Relaxed structures: Im-3m Na(110) on Fd-3m PrPt2(100)

12 cells of Na(110) on 5 of PrPt2(100), with [001] along [01-3]; the film is strained by +3.8% and −2.1% in the plane and +0.4% along its normal. The learned potential PET-MAD placed the film on the substrate, for up to three pairs of terminations. DFT then relaxed up to 6 Å on each side of the interface, with the rest of the substrate held and the rest of the film rigid, and the same atoms of each slab alone.

The interface (Na48Pr30Pt60), relaxed in r2SCAN+rVV10:
138
Lattice="5.4933 10.9866 0 -10.9866 5.4933 0 0 0 35.84" pbc="T T F"
Pr -2.754 2.756 7.016
Pr -8.248 8.249 7.016
Pr -2.754 8.249 7.016
Pr 2.739 8.249 7.016
Pr -2.754 13.743 7.016
Pt -9.668 5.498 7.97
Pt -6.813 5.49 7.974
Pt -4.175 5.498 7.97
Pt -1.32 5.49 7.974
Pt 1.319 5.498 7.97
Pt -6.813 10.983 7.974
Pt -4.175 10.991 7.97
Pt -1.32 10.983 7.974
Pt 1.319 10.991 7.97
Pt 4.173 10.983 7.974
Pr -5.498 2.75 8.929
Pr -0.005 2.75 8.929
Pr -5.498 8.243 8.929
Pr -0.005 8.243 8.929
Pr -5.498 13.737 8.929
Pt -2.747 1.387 9.856
Pt -2.753 4.106 9.854
Pt -8.24 6.881 9.856
Pt -2.747 6.881 9.856
Pt 2.747 6.881 9.856
Pt -8.246 9.599 9.854
Pt -2.753 9.599 9.854
Pt 2.74 9.599 9.854
Pt -2.747 12.374 9.856
Pt -2.753 15.092 9.854
Pr 0.001 0.005 10.878
Pr -5.493 5.498 10.878
Pr 0.001 5.498 10.878
Pr -5.493 10.991 10.878
Pr 0.001 10.991 10.878
Pt -4.116 2.747 11.845
Pt -1.368 2.748 11.837
Pt -9.609 8.24 11.845
Pt -6.861 8.241 11.837
Pt -4.116 8.24 11.845
Pt -1.368 8.241 11.837
Pt 1.377 8.24 11.845
Pt -6.861 13.735 11.837
Pt -4.116 13.733 11.845
Pt -1.368 13.735 11.837
Pr -8.246 5.497 12.81
Pr -2.739 5.498 12.81
Pr 2.741 5.503 12.812
Pr -2.749 10.98 12.8
Pr 2.755 10.978 12.813
Pt -5.496 4.129 13.745
Pt -5.49 6.868 13.746
Pt -5.495 9.62 13.75
Pt -0.004 9.624 13.737
Pt 0.005 1.372 13.775
Pt 0.002 4.129 13.775
Pt 0.013 6.873 13.812
Pt -5.498 12.358 13.754
Pt 0.005 12.358 13.755
Pt -5.511 15.111 13.803
Pr -2.809 13.728 14.743
Pr -2.698 2.746 14.752
Pr -8.276 8.247 14.76
Pr -2.677 8.238 14.766
Pr 2.737 8.243 14.796
Pt 1.383 5.441 15.737
Pt -9.622 5.53 15.728
Pt -6.862 5.51 15.656
Pt -4.125 5.499 15.656
Pt -1.365 5.453 15.735
Pt 1.35 10.923 15.654
Pt -6.846 11.014 15.66
Pt -4.131 10.994 15.665
Pt -1.366 10.969 15.659
Pt 4.112 11.061 15.731
Pr -5.459 8.265 16.725
Pr -0.042 13.714 16.686
Pr -5.494 13.997 16.938
Pr 0.008 2.771 17.032
Pr 0.019 7.939 16.997
Pt -2.842 4.064 17.526
Pt -8.17 6.916 17.535
Pt 2.837 6.911 17.539
Pt -8.108 9.563 17.533
Pt -2.735 9.56 17.477
Pt -2.755 12.398 17.472
Pt 2.57 12.422 17.501
Pt -2.672 15.061 17.522
Pt -2.806 6.889 17.551
Pt 2.707 9.596 17.551
Na -0.075 10.886 18.706
Na -5.53 5.495 18.751
Na -5.396 11.069 18.772
Na -9.357 5.446 19.742
Na 3.85 11.383 19.723
Na -1.725 5.326 19.803
Na 1.685 5.423 19.758
Na -3.878 2.739 20.024
Na -7.392 8.183 20.061
Na 3.152 8.296 20.108
Na -3.083 8.464 20.076
Na -2.338 13.433 20.062
Na 1.296 10.496 22.606
Na -4.27 6.234 22.704
Na 1.224 3.489 22.791
Na -0.564 6.953 22.776
Na -4.498 13.26 22.763
Na -5.923 9.608 22.867
Na -2.329 10.297 22.926
Na -2.276 3.138 23.031
Na -7.827 5.786 22.965
Na 4.945 10.897 23.007
Na -0.498 13.674 23.043
Na 2.994 7.069 23.188
Na 0.299 1.788 26.01
Na -5.194 4.535 26.01
Na -1.532 4.992 26.01
Na 2.13 5.45 26.01
Na -7.025 7.739 26.01
Na -3.363 8.197 26.01
Na 0.299 8.655 26.01
Na 3.961 9.112 26.01
Na -5.194 11.401 26.01
Na -1.532 11.859 26.01
Na 2.13 12.317 26.01
Na -3.363 15.063 26.01
Na -2.447 3.165 28.977
Na 1.215 3.623 28.977
Na -7.941 5.912 28.977
Na -4.278 6.37 28.977
Na -0.616 6.827 28.977
Na 3.046 7.285 28.977
Na -6.109 9.574 28.977
Na -2.447 10.032 28.977
Na 1.215 10.49 28.977
Na 4.877 10.947 28.977
Na -4.278 13.236 28.977
Na -0.616 13.694 28.977

The strained slab of Im-3m Na(110) alone (Na48), relaxed in r2SCAN+rVV10:
48
Lattice="5.4933 10.9866 0 -10.9866 5.4933 0 0 0 22.4" pbc="T T F"
Na 0.297 1.79 6.776
Na -5.197 4.532 6.782
Na -1.532 4.995 6.781
Na 2.122 5.457 6.784
Na -7.03 7.739 6.775
Na -3.367 8.197 6.776
Na 0.302 8.648 6.78
Na 3.959 9.111 6.779
Na -5.2 11.4 6.769
Na -1.537 11.856 6.776
Na 2.125 12.312 6.764
Na -3.362 15.065 6.773
Na -2.465 3.156 9.701
Na 1.203 3.617 9.705
Na -7.95 5.908 9.704
Na -4.291 6.367 9.704
Na -0.626 6.821 9.708
Na 3.028 7.285 9.709
Na -6.118 9.573 9.701
Na -2.456 10.026 9.705
Na 1.205 10.498 9.703
Na 4.876 10.937 9.704
Na -4.294 13.228 9.698
Na -0.641 13.691 9.706
Na 0.298 1.783 12.669
Na -5.196 4.529 12.669
Na -1.533 4.987 12.669
Na 2.129 5.445 12.669
Na -7.027 7.734 12.669
Na -3.364 8.191 12.669
Na 0.298 8.649 12.669
Na 3.96 9.107 12.669
Na -5.195 11.396 12.669
Na -1.533 11.854 12.669
Na 2.129 12.311 12.669
Na -3.364 15.058 12.669
Na -2.449 3.16 15.636
Na 1.214 3.618 15.636
Na -7.942 5.907 15.636
Na -4.28 6.364 15.636
Na -0.617 6.822 15.636
Na 3.045 7.28 15.636
Na -6.111 9.569 15.636
Na -2.449 10.027 15.636
Na 1.214 10.484 15.636
Na 4.876 10.942 15.636
Na -4.28 13.231 15.636
Na -0.617 13.689 15.636

The interface (Na48Pr30Pt60), relaxed in r2SCAN+rVV10:
138
Lattice="5.4933 10.9866 0 -10.9866 5.4933 0 0 0 34.56" pbc="T T F"
Pt -6.534 5.481 6.593
Pt -1.041 5.481 6.593
Pt -6.534 10.975 6.593
Pt -1.041 10.975 6.593
Pt 4.452 10.975 6.593
Pr -5.332 2.754 6.9
Pr 0.162 2.754 6.9
Pr -5.331 8.248 6.9
Pr 0.162 8.248 6.9
Pr -5.331 13.741 6.9
Pt -2.835 4.137 8.126
Pt -8.312 6.843 8.135
Pt -2.819 6.843 8.135
Pt 2.675 6.843 8.135
Pt -8.328 9.63 8.126
Pt -2.835 9.63 8.126
Pt 2.659 9.63 8.126
Pt -2.819 12.336 8.135
Pt 2.675 12.336 8.135
Pt -2.835 15.123 8.126
Pr -10.904 5.499 9.092
Pr -5.411 5.499 9.092
Pr 0.082 5.499 9.092
Pr -5.411 10.992 9.092
Pr 0.082 10.992 9.092
Pt -1.383 2.751 10.034
Pt -6.876 8.244 10.034
Pt -1.383 8.244 10.034
Pt 4.111 8.244 10.034
Pt -1.383 13.738 10.034
Pt -4.144 2.744 10.063
Pt 1.349 2.744 10.063
Pt -4.144 8.238 10.063
Pt 1.349 8.238 10.063
Pt -4.144 13.731 10.063
Pr -8.196 5.491 11.025
Pr -2.703 5.491 11.025
Pr -8.196 10.984 11.025
Pr -2.703 10.984 11.025
Pr 2.79 10.984 11.025
Pt 0 1.373 12.024
Pt -5.493 4.12 12.024
Pt 0 4.12 12.024
Pt -5.493 6.867 12.024
Pt 0 6.867 12.024
Pt -5.493 9.613 12.024
Pt 0 9.613 12.024
Pt -5.493 12.36 12.024
Pt 0 12.36 12.024
Pt -5.493 15.107 12.024
Pr -2.737 2.749 12.966
Pr -8.166 8.218 12.996
Pr -2.801 8.212 12.988
Pr 2.824 8.257 12.989
Pr -2.787 13.764 13
Pt -6.908 5.516 13.934
Pt -1.428 5.505 13.93
Pt -6.94 10.996 13.905
Pt -4.09 10.995 13.917
Pt -1.369 10.988 13.902
Pt 1.361 10.987 13.948
Pt -9.655 5.46 13.956
Pt -4.174 5.52 13.963
Pt 1.307 5.494 13.997
Pt 4.1 10.954 13.954
Pr -5.436 2.736 14.865
Pr 0.036 2.733 14.855
Pr 0.037 8.24 14.854
Pr -5.428 8.599 15.146
Pr -5.429 13.419 15.146
Pt -2.683 9.588 15.813
Pt -2.693 12.363 15.83
Pt -2.796 4.126 15.877
Pt -8.345 6.879 15.874
Pt -2.826 6.866 15.914
Pt 2.68 6.903 15.914
Pt -8.321 9.604 15.906
Pt 2.649 9.619 15.907
Pt 2.689 12.379 15.879
Pt -2.811 15.1 15.908
Pr -5.556 5.525 16.742
Pr -0.043 10.958 16.841
Pr 5.479 10.986 16.812
Pr -0.022 5.482 16.869
Pt -1.112 13.738 17.537
Pt -1.152 2.756 17.55
Pt -1.16 8.2 17.571
Pt -6.727 8.079 17.673
Pt -6.684 13.961 17.715
Pr -6.848 11.019 18.018
Na -3.872 2.909 18.372
Na -3.898 13.62 18.387
Na 1.608 8.123 18.519
Na -3.993 8.188 18.456
Na -9.425 8.263 18.456
Na -2.903 10.857 18.562
Na 2.873 11.115 18.831
Na -7.869 5.295 19.003
Na -2.435 5.583 18.966
Na -0.651 12.808 20.169
Na -0.883 8.44 20.391
Na -0.872 2.745 20.479
Na -5.983 14.931 20.521
Na -6.798 8.23 20.582
Na 1.732 5.32 21.416
Na -5.209 5.023 21.578
Na -5.66 11.74 21.844
Na -4.049 8.588 22.142
Na -9.28 6.481 22.213
Na 1.977 8.966 22.27
Na 1.909 12.671 22.336
Na -2.848 14.118 22.29
Na -1.782 5.724 22.43
Na -1.611 10.85 22.564
Na 0.752 2.067 25.251
Na -2.91 3.898 25.251
Na -6.572 5.73 25.251
Na 0.295 5.73 25.251
Na -3.368 7.561 25.251
Na 3.499 7.561 25.251
Na -7.03 9.392 25.251
Na -0.163 9.392 25.251
Na -3.825 11.223 25.251
Na 3.041 11.223 25.251
Na -0.621 13.054 25.251
Na -4.283 14.885 25.251
Na -1.083 2.983 28.218
Na -4.745 4.814 28.218
Na 2.122 4.814 28.218
Na -8.407 6.645 28.218
Na -1.54 6.645 28.218
Na -5.203 8.476 28.218
Na 1.664 8.476 28.218
Na -1.998 10.307 28.218
Na 4.868 10.307 28.218
Na -5.66 12.139 28.218
Na 1.206 12.139 28.218
Na -2.456 13.97 28.218

The interface (Na48Pr30Pt60), relaxed in r2SCAN+rVV10:
138
Lattice="5.4933 10.9866 0 -10.9866 5.4933 0 0 0 34.56" pbc="T T F"
Pt -9.676 5.492 6.657
Pt -6.801 5.494 6.659
Pt -4.183 5.492 6.657
Pt -1.307 5.493 6.659
Pt 1.311 5.492 6.657
Pt -6.8 10.987 6.659
Pt -4.182 10.985 6.657
Pt -1.307 10.987 6.659
Pt 1.311 10.985 6.657
Pt 4.186 10.987 6.659
Pr -5.486 2.752 6.939
Pr 0.008 2.752 6.939
Pr -5.486 8.245 6.939
Pr 0.008 8.245 6.939
Pr -5.486 13.739 6.939
Pt -2.745 1.38 8.497
Pt -2.746 4.108 8.491
Pt -8.238 6.873 8.497
Pt -2.745 6.873 8.497
Pt 2.749 6.873 8.497
Pt -8.239 9.601 8.491
Pt -2.746 9.601 8.491
Pt 2.747 9.601 8.491
Pt -2.745 12.367 8.497
Pt -2.746 15.095 8.491
Pr 0 0.002 9.32
Pr -5.494 5.495 9.32
Pr 0 5.495 9.32
Pr -5.494 10.988 9.32
Pr 0 10.988 9.32
Pt -4.122 2.744 10.393
Pt -1.36 2.748 10.386
Pt 1.371 2.744 10.393
Pt -6.853 8.241 10.386
Pt -4.122 8.238 10.393
Pt -1.36 8.241 10.386
Pt 1.371 8.238 10.393
Pt -6.853 13.734 10.386
Pt -4.122 13.731 10.393
Pt -1.36 13.734 10.386
Pr -8.24 5.493 11.362
Pr -2.747 5.493 11.362
Pr 2.747 5.493 11.362
Pr -2.747 10.987 11.362
Pr 2.747 10.987 11.362
Pt 0.02 1.37 12.326
Pt -5.497 4.123 12.337
Pt 0.013 4.116 12.325
Pt -5.509 6.866 12.328
Pt 0 6.86 12.329
Pt -5.501 9.613 12.331
Pt -0.001 9.607 12.307
Pt -5.511 12.36 12.316
Pt -0.005 12.365 12.307
Pt -5.47 15.102 12.315
Pr -2.744 2.759 13.267
Pr -8.233 8.238 13.304
Pr -2.744 8.229 13.271
Pr 2.749 8.224 13.268
Pr -2.729 13.746 13.285
Pt -4.112 11.027 14.248
Pt -1.357 10.989 14.25
Pt 1.356 10.988 14.235
Pt 4.115 10.96 14.23
Pt -9.62 5.469 14.328
Pt -6.876 5.507 14.317
Pt -4.117 5.514 14.28
Pt -1.379 5.472 14.276
Pt 1.383 5.477 14.3
Pt -6.86 10.994 14.321
Pr 0.018 2.705 15.147
Pr -5.481 13.732 15.146
Pr -5.486 2.75 15.178
Pr 0.007 8.221 15.151
Pr -5.502 8.278 15.153
Pt -2.749 1.417 16.093
Pt -2.751 9.559 16.094
Pt 2.709 9.557 16.12
Pt -2.697 12.406 16.174
Pt -2.772 4.081 16.254
Pt -8.292 6.892 16.298
Pt -2.726 6.897 16.262
Pt 2.732 6.897 16.273
Pt -8.219 9.59 16.299
Pt -2.727 15.078 16.305
Pr -5.442 5.545 16.977
Pr -0.064 5.454 16.962
Pr 0.003 10.944 17.012
Pr 5.353 10.938 17.012
Pr -5.407 11.034 17.005
Na -6.747 8.236 18.721
Na -2.624 2.235 18.795
Na 1.11 2.787 18.752
Na -3.078 8.724 18.785
Na 3.303 8.71 18.798
Na -3.652 13.379 18.797
Na -8.324 5.465 19.049
Na -2.765 5.47 19.09
Na 2.794 5.598 19.056
Na -0.601 13.901 19.076
Na 0.207 7.929 19.318
Na -0.218 10.95 20.625
Na -0.324 0.824 21.479
Na -5.344 10.118 21.52
Na -5.061 6.409 21.559
Na -0.688 4.524 21.657
Na -5.654 13.713 21.832
Na -4.123 2.921 22.076
Na -8.348 8.26 22.063
Na 2.267 10.096 22.137
Na -7.919 4.463 22.179
Na 2.13 6.542 22.189
Na -1.748 8.042 22.168
Na -2.557 11.972 22.175
Na -2.378 1.948 25.008
Na -6.04 3.779 25.008
Na 0.826 3.779 25.008
Na -9.703 5.61 25.008
Na -2.836 5.61 25.008
Na -6.498 7.441 25.008
Na 0.368 7.441 25.008
Na -3.294 9.272 25.008
Na 3.573 9.272 25.008
Na -6.956 11.103 25.008
Na -0.089 11.103 25.008
Na -3.752 12.934 25.008
Na -0.551 1.032 27.975
Na -4.213 2.864 27.975
Na -7.876 4.695 27.975
Na -1.009 4.695 27.975
Na -4.671 6.526 27.975
Na 2.195 6.526 27.975
Na -8.334 8.357 27.975
Na -1.467 8.357 27.975
Na -5.129 10.188 27.975
Na 1.738 10.188 27.975
Na -1.925 12.019 27.975
Na -5.587 13.85 27.975
